Relaxed crystal structures

Ca2N (R-3m), relaxed in r2SCAN+rVV10:
{"group": "R-3m", "cell": {"a": 3.58, "c": 19.206}, "sites": [["Ca", "6c", 0, 0, 0.2685], ["N", "3a", 0, 0, 0]]}

CaNiN (P42/mmc), relaxed in r2SCAN+rVV10:
{"group": "P4_2/mmc", "cell": {"a": 3.519, "c": 6.997}, "sites": [["Ca", "2e", 0, 0, 0.25], ["Ni", "2b", 0.5, 0.5, 0], ["N", "2c", 0, 0.5, 0]]}

CaTaN2 (R-3m), relaxed in r2SCAN+rVV10:
{"group": "R-3m", "cell": {"a": 3.155, "c": 16.598}, "sites": [["Ca", "3a", 0, 0, 0], ["Ta", "3b", 0, 0, 0.5], ["N", "6c", 0, 0, 0.2377]]}

NaCaTa2N4 (R-3m), relaxed in r2SCAN+rVV10:
{"group": "R-3m", "cell": {"a": 3.132, "c": 33.453}, "sites": [["Ca", "3a", 0, 0, 0], ["Na", "3b", 0, 0, 0.5], ["Ta", "6c", 0, 0, 0.2495], ["N", "6c", 0, 0, 0.1159], ["N", "6c", 0, 0, 0.3811]]}

CaTaN2 (P63/mmc), relaxed in r2SCAN+rVV10:
{"group": "P6_3/mmc", "cell": {"a": 3.105, "c": 11.382}, "sites": [["Ca", "2a", 0, 0, 0], ["Ta", "2d", "1/3", "2/3", 0.75], ["N", "4f", "1/3", "2/3", 0.1396]]}

Ca2TaON2 (P-3m1), relaxed in r2SCAN+rVV10:
{"group": "P-3m1", "cell": {"a": 3.206, "c": 8.339}, "sites": [["Ta", "1a", 0, 0, 0], ["N", "2d", "1/3", "2/3", 0.14], ["Ca", "2d", "1/3", "2/3", 0.67], ["O", "1b", 0, 0, 0.5]]}

CaScTaN3 (P3m1), relaxed in r2SCAN+rVV10:
{"group": "P3m1", "cell": {"a": 3.169, "c": 8.159}, "sites": [["Ta", "1a", 0, 0, 0], ["N", "1b", "1/3", "2/3", 0.1481], ["Sc", "1c", "2/3", "1/3", 0.3298], ["N", "1a", 0, 0, 0.4664], ["Ca", "1b", "1/3", "2/3", 0.6566], ["N", "1c", "2/3", "1/3", 0.8588]]}

Ca2HfN2H (P-3m1), relaxed in r2SCAN:
{"group": "P-3m1", "cell": {"a": 3.325, "c": 8.509}, "sites": [["Hf", "1a", 0, 0, 0], ["N", "2d", "1/3", "2/3", 0.1449], ["Ca", "2d", "1/3", "2/3", 0.6918], ["H", "1b", 0, 0, 0.5]]}

CaAl2TaN4 (P-3m1), relaxed in r2SCAN+rVV10:
{"group": "P-3m1", "cell": {"a": 3.112, "c": 10.855}, "sites": [["Ta", "1a", 0, 0, 0], ["N", "2d", "1/3", "2/3", 0.1057], ["Al", "2d", "1/3", "2/3", 0.2735], ["N", "2d", "1/3", "2/3", 0.6577], ["Ca", "1b", 0, 0, 0.5]]}

Ca2NbON2 (P-3m1), relaxed in r2SCAN+rVV10:
{"group": "P-3m1", "cell": {"a": 3.215, "c": 8.343}, "sites": [["Nb", "1a", 0, 0, 0], ["N", "2d", "1/3", "2/3", 0.1416], ["Ca", "2d", "1/3", "2/3", 0.6698], ["O", "1b", 0, 0, 0.5]]}

Ca2N (R-3m), relaxed in PBEsol:
{"group": "R-3m", "cell": {"a": 3.557, "c": 19.052}, "sites": [["Ca", "6c", 0, 0, 0.268], ["N", "3a", 0, 0, 0]]}
